Relaxed point defects in ZnCu2In2S5 (C2221)

Each is one defect in a periodic cell, named by the atoms that it adds and removes. Nearby atoms may have rearranged, and its site needn't be the most stable one. Unless it was free, the lattice is the bulk crystal's, which may come from another functional.

One interstitial In atom (Cu16In17S40Zn8, charge +1), relaxed in r2SCAN:
81
Lattice="-10.9991 0 0 -5.4995 0 10.9737 -2.7498 13.8332 -5.4869" pbc="T T T"
S -12.197 13.804 -5.441
In -8.151 12.339 -4.272
In -13.751 12.412 -4.118
S -9.683 13.792 -2.963
S -4.353 13.8 -2.826
S -9.55 8.204 -2.69
S -4.033 8.219 -2.664
S -12.379 10.954 -2.621
S -6.853 11.007 -2.631
Cu -10.504 11.935 -1.91
Cu -8.206 9.568 -1.457
In -8.219 4.244 -1.364
Zn -10.984 6.915 -1.355
Zn -5.484 6.908 -1.376
Cu -5.479 12.389 -1.404
In -2.744 4.259 -1.298
Cu -13.745 9.592 -1.345
S -15.179 10.937 -0.171
S -12.453 8.211 -0.071
S -6.971 8.186 -0.101
S -9.519 10.885 -0.133
In -10.427 13.808 -0.018
S -6.86 2.819 0.139
S -9.708 5.589 0.085
S -4.221 5.621 0.116
S -1.377 2.844 0.215
Cu -8.241 1.427 1.315
Cu -2.79 1.439 1.346
Cu -10.974 4.214 1.422
Cu -5.515 4.207 1.378
Zn -13.744 6.914 1.389
Zn -8.269 6.907 1.369
In -5.543 9.547 1.368
In -11.013 9.583 1.375
In -8.115 12.469 1.361
In -13.991 12.278 1.504
S -9.593 2.781 2.598
S -4.147 2.808 2.591
S -12.301 5.603 2.682
S -6.813 5.601 2.658
S -15.049 8.22 2.824
S -9.553 8.222 2.824
S -12.346 11.043 2.882
S -6.875 10.99 2.9
In -11.239 1.538 3.967
In -5.419 1.331 4.125
In -8.268 4.238 4.121
In -13.822 4.267 4.111
Zn -11.005 6.917 4.119
Zn -5.523 6.914 4.105
Cu -13.722 9.621 4.075
Cu -8.27 9.623 4.112
Cu -16.546 12.382 4.147
Cu -10.981 12.43 4.114
S -15.134 10.971 5.279
S -9.622 11.021 5.324
S -12.444 8.241 5.401
S -6.983 8.216 5.386
S -3.798 0.004 5.49
S -12.441 2.899 5.635
S -6.768 2.953 5.63
S -9.707 5.615 5.568
S -15.222 5.651 5.585
S -10.117 0.194 5.691
Cu -10.998 4.218 6.831
Zn -13.718 6.921 6.848
In -16.491 9.562 6.806
In -10.965 9.595 6.844
Cu -13.708 1.453 6.896
Cu -5.454 4.276 6.95
Zn -8.244 6.91 6.863
Cu -7.772 1.878 7.374
S -15.099 2.827 8.113
S -9.622 2.887 8.127
S -12.277 5.609 8.144
S -6.807 5.625 8.193
S -12.62 0.004 8.319
S -6.895 0.029 8.385
In -11.008 1.402 9.579
In -16.405 1.49 9.741
S -9.441 0.029 10.915

One interstitial In atom (Cu16In17S40Zn8, charge +2, atomic moments summing to 0.8 μB), relaxed in r2SCAN:
81
Lattice="-10.9991 0 0 -5.4995 0 10.9737 -2.7498 13.8332 -5.4869" pbc="T T T"
S -12.218 13.813 -5.461
In -8.139 12.344 -4.26
In -13.749 12.412 -4.121
S -4.33 13.796 -2.794
S -9.547 8.219 -2.676
S -4.035 8.224 -2.662
S -12.359 10.972 -2.618
S -6.846 11.019 -2.622
Cu -10.482 11.942 -1.898
In -8.234 4.231 -1.367
Zn -10.983 6.911 -1.365
Zn -5.503 6.916 -1.381
Cu -13.738 9.603 -1.359
Cu -8.228 9.614 -1.44
Cu -5.489 12.401 -1.378
In -2.737 4.284 -1.281
S -15.16 10.963 -0.175
S -12.454 8.214 -0.083
S -6.984 8.216 -0.102
S -9.524 10.942 -0.081
In -10.444 13.751 -0.056
S -6.87 2.808 0.14
S -9.707 5.589 0.081
S -4.229 5.642 0.115
S -1.367 2.829 0.194
Cu -8.247 1.412 1.321
Cu -2.755 1.417 1.344
Cu -10.973 4.205 1.404
Cu -5.526 4.217 1.355
Zn -13.741 6.916 1.389
Zn -8.266 6.906 1.363
In -5.507 9.535 1.359
In -11.032 9.559 1.398
In -8.044 12.414 1.433
In -13.968 12.285 1.505
S -4.1 2.849 2.539
S -6.925 0.002 2.577
S -9.595 2.776 2.59
S -12.284 5.607 2.667
S -6.813 5.596 2.655
S -15.039 8.216 2.833
S -9.545 8.221 2.826
S -9.682 13.812 2.815
S -6.826 10.949 2.944
S -12.352 11.034 2.894
In -11.21 1.536 3.984
In -5.351 1.406 4.061
In -8.276 4.238 4.107
In -13.797 4.292 4.106
Zn -10.997 6.912 4.122
Zn -5.528 6.914 4.101
Cu -13.726 9.619 4.093
Cu -8.274 9.612 4.127
Cu -10.982 12.425 4.116
Cu -16.524 12.396 4.166
S -15.125 10.983 5.301
S -9.624 11.022 5.329
S -12.451 8.227 5.404
S -6.985 8.209 5.393
S -3.861 0.005 5.485
S -12.45 2.89 5.63
S -6.791 2.863 5.598
S -15.238 5.636 5.576
S -9.707 5.6 5.571
S -10.066 0.337 5.85
Cu -11.019 4.218 6.838
In -16.491 9.552 6.805
In -10.974 9.585 6.844
Cu -13.721 1.439 6.881
Cu -5.483 4.247 6.916
Zn -13.737 6.915 6.855
Zn -8.251 6.905 6.866
Cu -7.897 1.791 7.288
S -15.114 2.819 8.088
S -12.293 5.606 8.149
S -9.625 2.919 8.154
S -6.803 5.613 8.178
S -12.624 0.003 8.308
In -11.012 1.41 9.574
In -16.433 1.479 9.688
S -9.439 0.032 10.915

S in place of one Cu atom (Cu15In16S41Zn8, charge +1), loosely relaxed in r2SCAN:
80
Lattice="-10.9991 0 0 -5.4995 0 10.9737 -2.7498 13.8332 -5.4869" pbc="T T T"
In -13.744 12.426 -4.13
In -8.251 12.39 -4.136
S -4.308 13.818 -2.777
S -9.556 8.223 -2.666
S -4.047 8.217 -2.668
S -9.772 13.778 -2.739
S -12.382 11.023 -2.601
S -6.883 11.038 -2.569
In -8.251 4.105 -1.389
In -2.75 4.125 -1.4
Zn -5.5 6.908 -1.375
Zn -11.096 6.967 -1.445
Cu -13.765 9.642 -1.392
Cu -8.248 9.625 -1.382
Cu -11.011 12.403 -1.367
Cu -5.505 12.446 -1.372
S -15.118 11.046 -0.175
S -9.628 11.006 -0.171
S -12.462 8.259 -0.084
S -6.914 8.265 -0.084
S -4.207 5.559 0.039
S -12.215 13.812 -0.008
S -1.43 2.71 0.076
S -9.625 5.752 0.054
S -6.862 2.774 0.156
Cu -8.191 1.267 1.305
Cu -2.778 1.359 1.308
Zn -13.85 6.976 1.256
In -8.246 12.407 1.343
Cu -5.502 4.194 1.367
Zn -8.142 7.026 1.44
In -10.995 9.643 1.376
In -5.472 9.665 1.367
In -13.741 12.419 1.37
S -10.624 4.754 1.863
S -4.132 2.771 2.547
S -9.455 2.608 2.656
S -6.782 5.593 2.671
S -15.29 13.826 2.717
S -9.808 13.783 2.688
S -12.367 5.814 2.784
S -15.042 8.23 2.811
S -9.532 8.27 2.837
S -12.384 11.011 2.898
S -6.873 11.027 2.886
In -11.037 1.322 4.12
In -5.516 1.385 4.102
In -13.807 4.128 4.114
In -8.228 4.211 4.141
Zn -5.491 6.916 4.117
Cu -13.753 9.629 4.118
Cu -8.22 9.649 4.137
Cu -16.49 12.421 4.085
Cu -10.992 12.405 4.096
Zn -10.926 7.051 4.251
S -15.141 11.015 5.315
S -9.623 11.024 5.333
S -6.946 8.216 5.413
S -17.736 13.806 5.432
S -3.974 0.006 5.478
S -15.178 5.597 5.549
S -12.461 8.282 5.471
S -12.237 13.784 5.456
S -12.366 2.803 5.612
S -6.856 2.794 5.647
S -9.708 5.588 5.582
Cu -13.747 1.406 6.837
Cu -8.249 1.396 6.837
Cu -5.483 4.205 6.841
Cu -11.033 4.213 6.869
Zn -13.744 6.913 6.872
Zn -8.242 6.909 6.865
In -16.505 9.629 6.852
In -10.98 9.666 6.901
S -9.656 2.782 8.033
S -15.144 2.777 8.061
S -6.805 5.569 8.141
S -12.331 5.581 8.188
In -10.993 1.367 9.573
In -5.563 1.353 9.557

S in place of one In atom (Cu16In15S41Zn8, charge +1), loosely relaxed in r2SCAN:
80
Lattice="-10.9991 0 0 -5.4995 0 10.9737 -2.7498 13.8332 -5.4869" pbc="T T T"
S -2.873 12.136 -4.29
In -8.256 12.431 -4.126
S -9.546 8.241 -2.676
S -4.026 8.234 -2.655
S -12.383 11.017 -2.612
S -6.882 11.054 -2.564
In -8.26 4.219 -1.37
In -2.741 4.193 -1.376
Zn -10.991 6.92 -1.374
Zn -5.499 6.913 -1.365
Cu -8.25 9.631 -1.368
Cu -13.696 9.671 -1.39
Cu -11.059 12.403 -1.417
Cu -5.469 12.483 -1.343
S -9.652 11.036 -0.188
S -12.452 8.24 -0.073
S -6.952 8.239 -0.071
S -15.112 11.034 -0.135
S -3.966 0.005 0.005
S -6.882 2.797 0.148
S -9.704 5.613 0.088
S -4.204 5.591 0.071
S -1.371 2.797 0.153
Cu -8.28 1.391 1.321
In -8.266 12.435 1.346
Cu -2.736 1.412 1.421
Cu -11.005 4.204 1.368
Cu -5.516 4.204 1.368
Zn -13.754 6.91 1.375
Zn -8.243 6.918 1.383
In -11 9.633 1.363
In -5.489 9.621 1.372
In -13.723 12.438 1.378
S -9.632 2.798 2.582
S -4.131 2.822 2.589
S -7.024 -0.001 2.742
S -12.289 5.612 2.67
S -6.802 5.597 2.677
S -1.634 0.01 2.758
S -15.039 8.236 2.824
S -9.546 8.263 2.829
S -12.337 11.038 2.924
S -6.868 11.052 2.869
In -11.032 1.355 4.061
In -5.492 1.405 4.111
In -13.731 4.205 4.119
In -8.258 4.186 4.114
Zn -10.989 6.918 4.121
Zn -5.492 6.913 4.115
Cu -13.738 9.633 4.113
Cu -8.221 9.657 4.107
Cu -16.505 12.481 4.099
Cu -10.954 12.453 4.121
S -15.117 11.036 5.312
S -6.952 8.236 5.41
S -12.436 8.252 5.419
S -9.578 11.045 5.356
S -9.468 0.006 5.474
S -3.967 0.017 5.506
S -17.64 13.831 5.459
S -12.359 2.793 5.626
S -6.867 2.8 5.637
S -15.193 5.6 5.56
S -9.698 5.598 5.562
Cu -8.253 1.41 6.847
Cu -11.002 4.198 6.85
In -16.486 9.633 6.836
Cu -13.757 1.445 6.862
Cu -5.499 4.205 6.854
Zn -13.746 6.911 6.862
Zn -8.243 6.905 6.856
In -11.042 9.595 6.945
S -15.131 2.815 8.09
S -9.624 2.802 8.072
S -12.52 0.011 8.204
S -7.015 0.014 8.224
S -12.291 5.599 8.156
S -6.792 5.601 8.158
In -10.997 1.402 9.59
In -5.465 1.378 9.635

Cu in place of one S atom (Cu17In16S39Zn8, charge +1), relaxed in r2SCAN:
80
Lattice="-10.9991 0 0 -5.4995 0 10.9737 -2.7498 13.8332 -5.4869" pbc="T T T"
Cu -11.684 13.816 -5.473
In -13.629 12.575 -4.273
In -8.218 12.43 -4.119
S -9.839 13.786 -2.757
S -4.242 13.803 -2.773
S -9.561 8.237 -2.668
S -4.064 8.234 -2.671
S -6.885 11.029 -2.588
S -12.425 11.068 -2.625
In -8.319 4.227 -1.424
In -2.713 4.157 -1.365
Zn -11.017 6.923 -1.369
Zn -5.506 6.898 -1.379
Cu -8.258 9.63 -1.369
Cu -13.762 9.652 -1.391
Cu -5.5 12.442 -1.401
Cu -11.057 12.39 -1.341
S -15.145 11.041 -0.159
S -9.641 11.03 -0.158
S -6.966 8.219 -0.089
S -12.471 8.253 -0.084
S -3.965 0.004 -0.002
S -6.905 2.813 0.1
S -9.724 5.604 0.076
S -4.205 5.564 0.058
S -1.34 2.756 0.157
In -5.507 9.6 1.34
Cu -2.721 1.389 1.381
Cu -11.048 4.218 1.353
Cu -5.517 4.198 1.37
Zn -13.773 6.91 1.351
Zn -8.264 6.913 1.37
In -11.021 9.636 1.378
In -13.762 12.414 1.37
In -8.279 12.456 1.35
Cu -8.036 1.642 1.626
S -9.665 2.835 2.615
S -4.14 2.785 2.566
S -12.326 5.603 2.664
S -6.808 5.596 2.668
S -15.058 8.235 2.813
S -9.57 8.23 2.812
S -12.386 11.049 2.914
S -6.918 10.999 2.866
Cu -16.284 12.197 3.844
In -11.024 1.374 4.128
In -5.528 1.419 4.1
In -13.773 4.194 4.103
In -8.265 4.241 4.144
Zn -11.036 6.928 4.111
Zn -5.504 6.915 4.119
Cu -13.772 9.642 4.111
Cu -8.286 9.615 4.131
Cu -10.978 12.448 4.107
S -9.6 11.067 5.326
S -3.988 0.002 5.441
S -6.971 8.225 5.407
S -12.462 8.267 5.423
S -15.153 11.029 5.37
S -9.473 0.004 5.518
S -12.395 2.794 5.632
S -6.899 2.796 5.64
S -15.213 5.584 5.569
S -9.74 5.611 5.569
Cu -13.822 1.44 6.827
Cu -8.241 1.394 6.884
Cu -11.022 4.197 6.854
Cu -5.523 4.198 6.859
Zn -13.756 6.922 6.852
Zn -8.271 6.913 6.862
In -16.557 9.605 6.896
In -10.969 9.666 6.851
S -15.19 2.761 8.104
S -9.634 2.807 8.069
S -12.315 5.595 8.147
S -12.577 0.045 8.217
S -6.812 5.598 8.157
S -6.995 0.024 8.263
In -10.972 1.4 9.594
In -16.364 1.237 9.76

Cu in place of one S atom (Cu17In16S39Zn8, charge -1), loosely relaxed in r2SCAN:
80
Lattice="-10.9991 0 0 -5.4995 0 10.9737 -2.7498 13.8332 -5.4869" pbc="T T T"
Cu -11.555 13.695 -5.015
In -8.251 12.404 -4.174
In -13.51 12.406 -4.143
S -10.042 13.746 -2.983
S -9.546 8.211 -2.665
S -4.27 13.759 -2.742
S -4.101 8.207 -2.649
S -6.93 11.033 -2.588
S -12.426 10.82 -2.39
In -8.315 4.215 -1.468
Zn -11.012 6.908 -1.367
Zn -5.499 6.859 -1.352
Cu -8.27 9.618 -1.352
Cu -11.091 12.38 -1.378
Cu -5.537 12.435 -1.375
In -2.635 4.071 -1.324
Cu -13.858 9.505 -1.233
S -6.953 8.212 -0.073
S -15.177 11.029 -0.132
S -9.629 11.05 -0.145
S -3.976 0.01 0
S -12.449 8.175 0
S -1.241 2.666 0.105
S -6.775 2.959 0.058
S -9.708 5.59 0.07
S -4.137 5.563 0.051
Cu -11.064 4.189 1.319
In -13.733 12.422 1.337
Cu -2.66 1.391 1.377
Cu -5.426 4.259 1.415
Zn -13.754 6.86 1.412
Zn -8.267 6.907 1.369
In -11.004 9.642 1.374
In -5.537 9.627 1.389
In -8.316 12.498 1.398
Cu -7.96 1.871 1.573
S -4.114 2.764 2.558
S -9.654 2.868 2.626
S -12.311 5.553 2.698
S -6.802 5.608 2.681
S -15.06 8.233 2.814
S -9.564 8.224 2.819
S -6.947 11.014 2.897
S -12.365 11.064 2.906
Cu -16.405 12.325 3.917
In -5.638 1.365 3.984
In -11.016 1.33 4.083
In -13.775 4.144 4.133
Zn -11.035 6.919 4.113
Zn -5.509 6.934 4.13
Cu -13.765 9.659 4.097
Cu -10.944 12.465 4.111
In -8.261 4.24 4.162
Cu -8.315 9.63 4.175
S -15.196 11.01 5.326
S -4.062 0.012 5.416
S -6.967 8.231 5.434
S -12.481 8.251 5.408
S -9.658 11.031 5.383
S -9.423 0.021 5.514
S -15.209 5.599 5.543
S -12.35 2.772 5.625
S -6.898 2.786 5.621
S -9.726 5.627 5.581
Cu -13.821 1.402 6.789
Cu -5.552 4.217 6.818
Zn -13.756 6.912 6.845
Cu -10.997 4.184 6.859
Zn -8.265 6.921 6.895
In -16.561 9.632 6.942
In -11.006 9.646 6.865
Cu -8.16 1.377 6.957
S -15.139 2.86 7.981
S -9.606 2.798 8.075
S -12.295 5.606 8.132
S -12.546 0.022 8.168
S -6.816 5.59 8.164
S -6.888 0.076 8.375
In -10.997 1.394 9.575
In -15.865 1.144 9.821

Cu in place of one S atom (Cu17In16S39Zn8, charge -3), loosely relaxed in r2SCAN:
80
Lattice="-10.9991 0 0 -5.4995 0 10.9737 -2.7498 13.8332 -5.4869" pbc="T T T"
S -6.715 13.822 -5.453
Cu -11.749 13.615 -5.223
In -13.617 12.257 -4.387
In -8.31 12.809 -3.721
S -10.638 13.755 -3.297
S -4.22 13.719 -2.805
S -4.103 8.187 -2.666
S -9.55 8.222 -2.649
S -12.484 10.82 -2.464
S -6.901 11.007 -2.524
In -8.281 4.195 -1.452
Cu -11.168 12.421 -1.465
Zn -11.008 6.897 -1.385
Zn -5.515 6.876 -1.365
Cu -5.479 12.421 -1.375
In -2.687 4.127 -1.348
Cu -13.84 9.485 -1.264
Cu -8.297 9.646 -1.311
S -9.636 11.144 -0.156
S -6.964 8.204 -0.059
S -15.12 10.993 -0.112
S -12.426 8.183 -0.016
S -1.329 2.765 0.136
S -6.745 3.002 0.093
S -9.699 5.592 0.058
S -4.144 5.621 0.055
S -6.546 13.779 0.154
Cu -8.357 1.915 1.186
Cu -11.105 4.268 1.327
In -10.989 9.693 1.343
Cu -2.696 1.383 1.407
Cu -5.395 4.287 1.449
Zn -13.751 6.911 1.424
Zn -8.263 6.883 1.382
In -5.531 9.626 1.379
In -13.77 12.452 1.383
In -8.237 12.544 1.441
S -4.043 2.846 2.591
S -9.719 2.958 2.632
S -12.315 5.621 2.721
S -6.796 5.612 2.702
S -9.558 8.232 2.785
S -15.056 8.259 2.836
S -15.278 13.83 2.841
S -6.91 10.974 2.93
S -12.379 11.051 2.892
In -5.396 0.99 3.831
In -10.999 1.313 4.031
Cu -16.233 12.096 3.956
Zn -10.978 6.916 4.124
Zn -5.497 6.935 4.139
Cu -10.968 12.485 4.105
In -8.171 4.122 4.173
In -13.738 4.157 4.157
Cu -8.289 9.586 4.175
Cu -13.751 9.67 4.156
S -9.81 10.874 5.291
S -12.486 8.184 5.404
S -9.463 0.019 5.537
S -6.772 2.625 5.5
S -6.919 8.252 5.457
S -14.97 11.065 5.503
S -12.308 2.767 5.634
S -15.217 5.591 5.559
S -9.653 5.6 5.558
Cu -5.588 4.139 6.745
Cu -10.961 4.196 6.847
Cu -8.11 1.38 6.912
Cu -13.723 1.468 6.935
Zn -13.783 6.906 6.859
Zn -8.241 6.923 6.879
In -11.106 9.616 6.903
In -16.49 9.724 6.92
S -15.15 2.879 8.004
S -9.592 2.783 8.069
S -12.291 5.603 8.12
S -6.799 5.572 8.134
S -6.891 0.09 8.386
In -10.945 1.401 9.658
In -15.978 1.314 9.944

Cu in place of one S atom (Cu17In16S39Zn8, charge -2, atomic moments summing to 0.7 μB), loosely relaxed in r2SCAN:
80
Lattice="-10.9991 0 0 -5.4995 0 10.9737 -2.7498 13.8332 -5.4869" pbc="T T T"
S -6.706 13.824 -5.459
Cu -11.8 13.692 -5.254
In -13.685 12.405 -4.206
In -8.298 12.812 -3.742
S -10.702 13.569 -3.342
S -9.55 8.23 -2.659
S -4.117 8.181 -2.675
S -4.278 13.779 -2.727
S -12.527 10.813 -2.517
S -6.902 11.03 -2.543
In -8.297 4.187 -1.421
Zn -11.001 6.9 -1.391
Zn -5.513 6.864 -1.359
Cu -11.206 12.346 -1.42
In -2.66 4.124 -1.346
Cu -13.856 9.478 -1.277
Cu -8.273 9.635 -1.341
Cu -5.507 12.41 -1.331
S -9.649 11.105 -0.181
S -6.951 8.22 -0.061
S -15.123 10.997 -0.109
S -12.429 8.19 -0.033
S -1.281 2.732 0.114
S -6.769 2.947 0.108
S -9.693 5.606 0.07
S -4.135 5.6 0.054
S -6.601 13.817 0.122
Cu -11.075 4.247 1.322
In -10.993 9.67 1.349
Cu -2.7 1.406 1.379
Cu -5.412 4.274 1.429
Zn -13.743 6.907 1.413
Zn -8.252 6.91 1.385
In -5.519 9.624 1.395
In -13.75 12.44 1.378
In -8.247 12.504 1.386
Cu -8.09 1.847 1.496
S -9.694 2.932 2.637
S -4.036 2.858 2.584
S -12.295 5.614 2.705
S -6.793 5.614 2.69
S -15.051 8.243 2.837
S -9.544 8.254 2.805
S -12.377 11.034 2.894
S -6.895 11.015 2.927
In -5.418 1.042 3.807
Cu -16.201 12.147 3.929
In -11.007 1.361 4.084
In -13.736 4.181 4.149
Zn -10.974 6.921 4.12
Zn -5.494 6.923 4.141
Cu -10.987 12.448 4.113
In -8.169 4.155 4.176
Cu -8.27 9.623 4.175
Cu -13.766 9.663 4.159
S -9.718 10.961 5.335
S -12.458 8.209 5.408
S -6.925 8.245 5.443
S -9.463 0.014 5.516
S -6.763 2.648 5.492
S -14.983 11.07 5.477
S -15.201 5.596 5.571
S -9.66 5.6 5.561
S -12.328 2.795 5.656
Cu -5.553 4.136 6.766
Cu -8.137 1.413 6.861
Cu -13.742 1.467 6.926
Cu -10.961 4.206 6.863
Zn -13.757 6.918 6.863
Zn -8.239 6.922 6.88
In -11.071 9.65 6.888
In -16.487 9.705 6.889
S -15.166 2.84 8.054
S -9.581 2.795 8.07
S -12.305 5.587 8.145
S -6.789 5.571 8.132
S -12.508 0.022 8.284
S -6.972 0.036 8.297
In -10.928 1.401 9.638
In -16.145 1.16 9.782

Cu in place of one In atom (Cu17In15S40Zn8, charge -2), relaxed in r2SCAN:
80
Lattice="-10.9991 0 0 -5.4995 0 10.9737 -2.7498 13.8332 -5.4869" pbc="T T T"
S -12.3 13.716 -5.375
Cu -13.748 12.431 -4.12
In -8.247 12.42 -4.12
S -4.201 13.72 -2.863
S -4.052 8.243 -2.678
S -9.574 8.254 -2.689
S -12.482 11.141 -2.675
S -9.781 13.829 -2.745
S -6.868 11.022 -2.597
In -8.258 4.18 -1.382
In -2.733 4.177 -1.371
Zn -10.991 6.93 -1.376
Zn -5.492 6.923 -1.392
Cu -8.256 9.636 -1.38
Cu -13.714 9.682 -1.429
Cu -11.057 12.401 -1.42
Cu -5.455 12.462 -1.434
S -15.119 11.033 -0.166
S -9.629 11.048 -0.164
S -12.452 8.247 -0.082
S -6.945 8.233 -0.076
S -6.705 13.82 -0.014
S -1.375 2.788 0.149
S -9.698 5.599 0.072
S -4.194 5.598 0.064
S -6.887 2.794 0.155
Cu -8.286 1.341 1.323
Cu -2.701 1.355 1.412
Cu -10.998 4.19 1.368
Cu -5.501 4.198 1.365
Zn -13.74 6.918 1.368
Zn -8.246 6.918 1.375
In -10.998 9.652 1.369
In -5.498 9.661 1.368
In -13.744 12.441 1.357
In -8.253 12.443 1.382
S -9.623 2.787 2.586
S -4.115 2.801 2.581
S -12.293 5.598 2.673
S -6.8 5.595 2.677
S -15.295 13.82 2.75
S -15.05 8.232 2.811
S -9.543 8.244 2.817
S -12.367 11.047 2.901
S -6.877 11.033 2.901
In -11.064 1.294 4.013
In -5.49 1.382 4.102
In -13.737 4.181 4.121
In -8.268 4.176 4.107
Zn -10.997 6.931 4.123
Zn -5.499 6.923 4.132
Cu -13.738 9.633 4.116
Cu -8.283 9.685 4.153
Cu -10.942 12.401 4.158
Cu -16.545 12.46 4.169
S -15.126 11.022 5.331
S -6.944 8.244 5.411
S -12.42 8.255 5.427
S -9.512 11.142 5.407
S -9.468 0.014 5.477
S -12.356 2.776 5.615
S -6.864 2.804 5.63
S -15.183 5.599 5.565
S -9.694 5.6 5.562
Cu -11.01 4.196 6.844
In -10.899 9.741 6.792
Cu -13.753 1.402 6.856
Cu -8.249 1.407 6.854
Cu -5.49 4.198 6.865
Zn -8.243 6.938 6.857
Zn -13.744 6.957 6.858
In -16.593 9.738 6.915
S -15.145 2.779 8.098
S -9.636 2.805 8.079
S -12.309 5.597 8.15
S -7.032 0.015 8.234
S -6.798 5.6 8.156
In -11.008 1.381 9.607
In -5.435 1.292 9.697
S -9.467 0.001 10.97

Cu in place of one In atom (Cu17In15S40Zn8, charge -1, atomic moments summing to 0.9 μB), relaxed in r2SCAN:
80
Lattice="-10.9991 0 0 -5.4995 0 10.9737 -2.7498 13.8332 -5.4869" pbc="T T T"
S -12.303 13.726 -5.391
Cu -13.749 12.439 -4.121
In -8.248 12.414 -4.119
S -4.195 13.728 -2.845
S -4.046 8.238 -2.671
S -9.58 8.266 -2.689
S -12.505 11.132 -2.686
S -9.788 13.824 -2.75
S -6.863 11.027 -2.591
In -8.255 4.189 -1.382
In -2.734 4.184 -1.373
Zn -10.991 6.928 -1.377
Zn -5.497 6.921 -1.387
Cu -8.254 9.635 -1.38
Cu -13.709 9.672 -1.421
Cu -11.074 12.394 -1.427
Cu -5.443 12.455 -1.426
S -15.109 11.039 -0.153
S -9.646 11.047 -0.185
S -6.948 8.238 -0.076
S -12.453 8.251 -0.08
S -6.706 13.822 -0.021
S -9.699 5.602 0.071
S -4.198 5.595 0.065
S -6.886 2.79 0.154
S -1.377 2.789 0.152
Cu -8.292 1.344 1.324
Cu -2.703 1.347 1.412
Cu -11.002 4.193 1.367
Cu -5.5 4.194 1.367
Zn -13.748 6.915 1.367
Zn -8.242 6.915 1.374
In -10.995 9.646 1.369
In -5.497 9.654 1.368
In -13.741 12.444 1.376
In -8.258 12.445 1.362
S -9.625 2.79 2.582
S -4.113 2.794 2.581
S -12.294 5.603 2.671
S -6.795 5.595 2.676
S -15.046 8.238 2.813
S -9.54 8.248 2.816
S -15.293 13.822 2.757
S -12.352 11.044 2.918
S -6.885 11.04 2.887
In -11.058 1.321 4.025
In -5.495 1.39 4.101
In -13.741 4.188 4.119
In -8.265 4.184 4.107
Zn -10.997 6.929 4.123
Zn -5.495 6.922 4.129
Cu -13.74 9.632 4.117
Cu -8.287 9.675 4.153
Cu -10.927 12.395 4.16
Cu -16.552 12.455 4.165
S -15.13 11.026 5.327
S -6.952 8.239 5.407
S -12.414 8.266 5.428
S -9.491 11.133 5.417
S -9.474 0.01 5.476
S -12.208 13.826 5.487
S -12.361 2.776 5.618
S -6.866 2.801 5.632
S -15.182 5.603 5.567
S -9.698 5.597 5.561
Cu -11.014 4.196 6.846
In -10.905 9.722 6.815
Cu -13.752 1.393 6.856
Cu -8.251 1.399 6.854
Cu -5.487 4.196 6.862
Zn -8.244 6.924 6.858
Zn -13.745 6.964 6.858
In -16.587 9.719 6.893
S -15.137 2.78 8.094
S -9.634 2.802 8.076
S -12.31 5.603 8.147
S -7.027 0.011 8.234
S -6.793 5.596 8.155
In -11.002 1.388 9.608
In -5.441 1.321 9.685

Zn in place of one S atom (Cu16In16S39Zn9, charge +2), relaxed in r2SCAN:
80
Lattice="-10.9991 0 0 -5.4995 0 10.9737 -2.7498 13.8332 -5.4869" pbc="T T T"
Zn -11.718 13.813 -5.478
In -13.728 12.438 -4.132
In -8.2 12.432 -4.11
S -4.274 13.819 -2.75
S -9.548 8.232 -2.662
S -4.06 8.235 -2.671
S -9.817 13.786 -2.742
S -12.391 11.027 -2.57
S -6.879 11.023 -2.584
In -8.309 4.248 -1.419
In -2.739 4.194 -1.366
Zn -11.009 6.921 -1.368
Zn -5.507 6.91 -1.376
Cu -13.762 9.629 -1.364
Cu -8.252 9.626 -1.367
Cu -5.517 12.441 -1.383
Cu -11.027 12.387 -1.334
S -15.15 11.039 -0.159
S -9.627 11.022 -0.152
S -12.463 8.242 -0.077
S -6.969 8.223 -0.084
S -12.218 13.828 0.018
S -6.898 2.81 0.089
S -9.725 5.6 0.08
S -4.22 5.576 0.071
S -1.36 2.774 0.157
In -5.511 9.596 1.349
In -8.265 12.443 1.35
Cu -2.731 1.399 1.379
Cu -11.045 4.208 1.353
Cu -5.522 4.194 1.372
Zn -13.77 6.909 1.36
Zn -8.265 6.913 1.373
In -11.014 9.628 1.381
In -13.751 12.402 1.36
Cu -8.01 1.624 1.612
S -9.651 2.817 2.596
S -4.14 2.789 2.569
S -12.317 5.599 2.659
S -6.811 5.592 2.666
S -15.059 8.236 2.815
S -9.563 8.233 2.817
S -12.389 11.042 2.912
S -6.902 11.017 2.888
Cu -16.249 12.21 3.858
In -11.011 1.386 4.131
In -5.516 1.432 4.115
In -13.764 4.199 4.099
In -8.27 4.243 4.137
Zn -11.032 6.925 4.106
Zn -5.511 6.916 4.111
Cu -13.779 9.642 4.111
Cu -8.282 9.621 4.128
Cu -10.991 12.439 4.1
S -9.621 11.05 5.322
S -6.972 8.229 5.404
S -12.474 8.257 5.41
S -15.141 11.028 5.383
S -3.983 0.009 5.455
S -12.383 2.8 5.628
S -6.906 2.798 5.645
S -15.205 5.595 5.557
S -9.74 5.609 5.567
Cu -13.801 1.442 6.826
Cu -5.533 4.231 6.83
Cu -8.263 1.392 6.869
Cu -11.017 4.201 6.851
Zn -13.753 6.918 6.853
Zn -8.271 6.913 6.856
In -16.542 9.58 6.891
In -10.995 9.632 6.852
S -15.164 2.811 8.043
S -9.628 2.815 8.065
S -12.303 5.599 8.146
S -12.559 0.049 8.204
S -7.025 0.009 8.238
S -6.812 5.604 8.157
In -10.957 1.403 9.585
In -5.46 1.372 9.622
S -9.457 0.004 10.969
